Relaxed structures: Fm-3m Al(100) on P6/mmm YbSi2(11-21)

8 cells of Al(100) on 2 of YbSi2(11-21), with [01-1] along [2-1-1-3]; the film is strained by +3.6% and −2.0% in the plane and −0.6% along its normal. The learned potential PET-MAD placed the film on the substrate, for up to three pairs of terminations. DFT then relaxed up to 6 Å on each side of the interface, with the rest of the substrate held and the rest of the film rigid, and the same atoms of each slab alone.

The interface (Al48Si28Yb14), relaxed in r2SCAN+rVV10:
90
Lattice="5.7908 0 0 -2.4821 11.0989 0 0 0 38.4" pbc="T T F"
Yb 1.028 0.768 7.431
Yb 2.683 6.317 7.431
Si 3.922 0.095 8.032
Si 1.206 3.731 8.027
Si -0.215 5.644 8.032
Si 2.86 9.281 8.027
Yb 4.133 3.08 9.019
Yb -0.003 8.629 9.019
Si 2.663 0.529 9.973
Si 1.275 2.4 9.972
Si 4.318 6.078 9.973
Si 2.929 7.95 9.972
Yb 1.359 5.328 10.857
Yb 3.013 10.878 10.857
Si -0.15 2.76 11.767
Si 4.26 4.616 11.77
Si 1.505 8.309 11.767
Si 0.123 10.165 11.77
Yb 2.758 2.055 12.692
Yb -1.379 7.605 12.692
Si -0.138 1.336 13.594
Si 2.895 5.036 13.594
Si 1.517 6.885 13.594
Si -1.241 10.585 13.594
Yb -0.004 4.293 14.431
Yb 1.608 9.849 14.454
Si 0.046 7.31 15.331
Si 4.21 1.627 15.387
Si 2.959 3.561 15.363
Si -1.292 9.192 15.448
Yb 2.96 6.564 16.186
Yb 1.341 1.017 16.259
Si 1.539 4.007 17.101
Si 0.025 5.834 17.088
Si 2.84 9.423 17.094
Si 4.291 0.412 17.385
Yb 4.658 3.267 18.039
Yb -0.032 8.871 18.139
Si 2.462 0.7 19.056
Si 2.067 3.165 19.206
Si -0.416 6.057 19.358
Si 2.725 8.878 19.358
Al 3.759 4.676 20.813
Al -1.616 10.332 20.84
Al 0.698 1.914 20.912
Al 3.808 1.941 20.93
Al 1.155 7.477 20.887
Al 4.036 7.487 20.946
Al 1.216 10.312 20.865
Al 0.986 4.716 20.985
Al -0.272 8.911 22.838
Al 2.272 0.574 22.917
Al 5.172 0.567 22.94
Al 2.419 3.329 22.925
Al -0.514 3.373 22.92
Al -0.394 6.133 22.941
Al 2.51 6.123 22.891
Al 2.615 8.925 22.91
Al 0.889 1.967 24.947
Al 1.002 4.738 24.943
Al 3.882 4.745 24.945
Al 1.113 7.522 24.942
Al 4.011 7.531 24.949
Al -1.667 10.294 24.948
Al 1.208 10.299 24.936
Al 3.79 1.964 24.951
Al 2.298 0.586 26.956
Al 5.193 0.586 26.956
Al -0.494 3.36 26.956
Al 2.401 3.36 26.956
Al -0.391 6.135 26.956
Al 2.504 6.135 26.956
Al -0.288 8.91 26.956
Al 2.608 8.91 26.956
Al 0.901 1.97 28.956
Al 3.796 1.97 28.956
Al 1.004 4.744 28.956
Al 3.899 4.744 28.956
Al 1.107 7.519 28.956
Al 4.003 7.519 28.956
Al -1.685 10.294 28.956
Al 1.211 10.294 28.956
Al 2.297 0.583 30.976
Al 5.193 0.583 30.976
Al -0.495 3.357 30.976
Al 2.401 3.357 30.976
Al -0.391 6.132 30.976
Al 2.504 6.132 30.976
Al -0.288 8.907 30.976
Al 2.607 8.907 30.976

The strained slab of Fm-3m Al(100) alone (Al48), relaxed in r2SCAN+rVV10:
48
Lattice="5.7908 0 0 -2.4821 11.0989 0 0 0 24" pbc="T T F"
Al 0.925 2.01 6.928
Al 3.82 2.01 6.928
Al 1.028 4.785 6.928
Al 3.923 4.785 6.928
Al 1.131 7.56 6.928
Al 4.027 7.56 6.928
Al -1.661 10.334 6.928
Al 1.235 10.334 6.928
Al 2.321 0.623 8.938
Al 5.216 0.623 8.938
Al -0.471 3.398 8.938
Al 2.424 3.398 8.938
Al -0.368 6.172 8.938
Al 2.527 6.172 8.938
Al -0.265 8.947 8.938
Al 2.631 8.947 8.938
Al 0.925 2.011 10.995
Al 3.82 2.011 10.995
Al 1.028 4.785 10.995
Al 3.924 4.785 10.995
Al 1.132 7.56 10.995
Al 4.027 7.56 10.995
Al -1.661 10.335 10.995
Al 1.235 10.335 10.995
Al 2.321 0.624 13.004
Al 5.217 0.624 13.004
Al -0.471 3.398 13.004
Al 2.424 3.398 13.004
Al -0.368 6.173 13.004
Al 2.528 6.173 13.004
Al -0.264 8.948 13.004
Al 2.631 8.948 13.004
Al 0.924 2.008 15.004
Al 3.82 2.008 15.004
Al 1.027 4.782 15.004
Al 3.923 4.782 15.004
Al 1.131 7.557 15.004
Al 4.026 7.557 15.004
Al -1.661 10.332 15.004
Al 1.234 10.332 15.004
Al 2.321 0.621 17.024
Al 5.216 0.621 17.024
Al -0.471 3.395 17.024
Al 2.424 3.395 17.024
Al -0.368 6.17 17.024
Al 2.528 6.17 17.024
Al -0.264 8.945 17.024
Al 2.631 8.945 17.024

The interface (Al48Si28Yb14), relaxed in r2SCAN+rVV10:
90
Lattice="5.7908 0 0 -2.4821 11.0989 0 0 0 38.4" pbc="T T F"
Si 4.074 0.158 7.359
Si 1.315 3.873 7.362
Si -0.062 5.708 7.359
Si 2.969 9.422 7.362
Yb 4.119 3.072 8.054
Yb -0.018 8.621 8.054
Si 2.587 0.467 9.107
Si 1.181 2.35 9.101
Si 4.241 6.016 9.107
Si 2.836 7.899 9.101
Yb 1.346 5.322 10.134
Yb 3 10.872 10.134
Si -0.139 2.759 10.982
Si 4.256 4.627 10.982
Si 1.515 8.308 10.982
Si 0.119 10.176 10.982
Yb 2.743 2.046 11.906
Yb -1.394 7.595 11.906
Si -0.138 1.336 12.816
Si 2.895 5.036 12.816
Si 1.517 6.885 12.816
Si -1.241 10.585 12.816
Yb 0 4.316 13.718
Yb 1.654 9.866 13.718
Si 4.252 1.72 14.617
Si 2.875 3.583 14.623
Si 0.093 7.277 14.594
Si -1.285 9.121 14.597
Yb 1.353 0.984 15.479
Yb 2.952 6.54 15.494
Si 4.171 0.237 16.414
Si 1.391 3.87 16.39
Si -0.03 5.782 16.366
Si 3.082 9.43 16.401
Yb 0.191 8.78 17.34
Yb 4.361 3.232 17.351
Si 4.408 6.129 18.345
Si 3.042 0.634 18.518
Si 1.47 2.593 18.473
Si 2.986 8.117 18.453
Yb 1.523 5.552 18.654
Yb -2.264 11.08 18.651
Al -0.439 4.026 20.618
Al -0.35 6.841 20.73
Al -0.511 9.579 20.739
Al 4.617 1.359 20.781
Al 2.506 3.871 20.809
Al 2.34 9.541 20.836
Al 1.794 1.234 20.913
Al 2.54 6.776 21.001
Al 3.911 5.349 22.814
Al 0.958 5.393 22.818
Al 3.931 8.196 22.823
Al 0.947 10.948 22.837
Al -1.979 10.953 22.842
Al 3.597 2.624 22.941
Al 0.642 2.669 22.857
Al 0.962 8.189 22.856
Al 5.043 1.233 24.95
Al 2.128 1.251 24.919
Al -0.659 4.023 24.945
Al 2.224 4.037 24.936
Al -0.533 6.792 24.902
Al 2.35 6.785 24.907
Al -0.462 9.579 24.923
Al 2.436 9.56 24.909
Al 0.742 2.634 26.956
Al 3.638 2.634 26.956
Al 0.846 5.409 26.956
Al 3.741 5.409 26.956
Al 0.949 8.184 26.956
Al 3.844 8.184 26.956
Al -1.843 10.958 26.956
Al 1.052 10.958 26.956
Al 2.137 1.243 28.955
Al 5.033 1.243 28.955
Al -0.655 4.018 28.955
Al 2.241 4.018 28.955
Al -0.551 6.793 28.955
Al 2.344 6.793 28.955
Al -0.448 9.568 28.955
Al 2.447 9.568 28.955
Al 0.742 2.631 30.975
Al 3.637 2.631 30.975
Al 0.845 5.406 30.975
Al 3.741 5.406 30.975
Al 0.949 8.181 30.975
Al 3.844 8.181 30.975
Al -1.843 10.955 30.975
Al 1.052 10.955 30.975
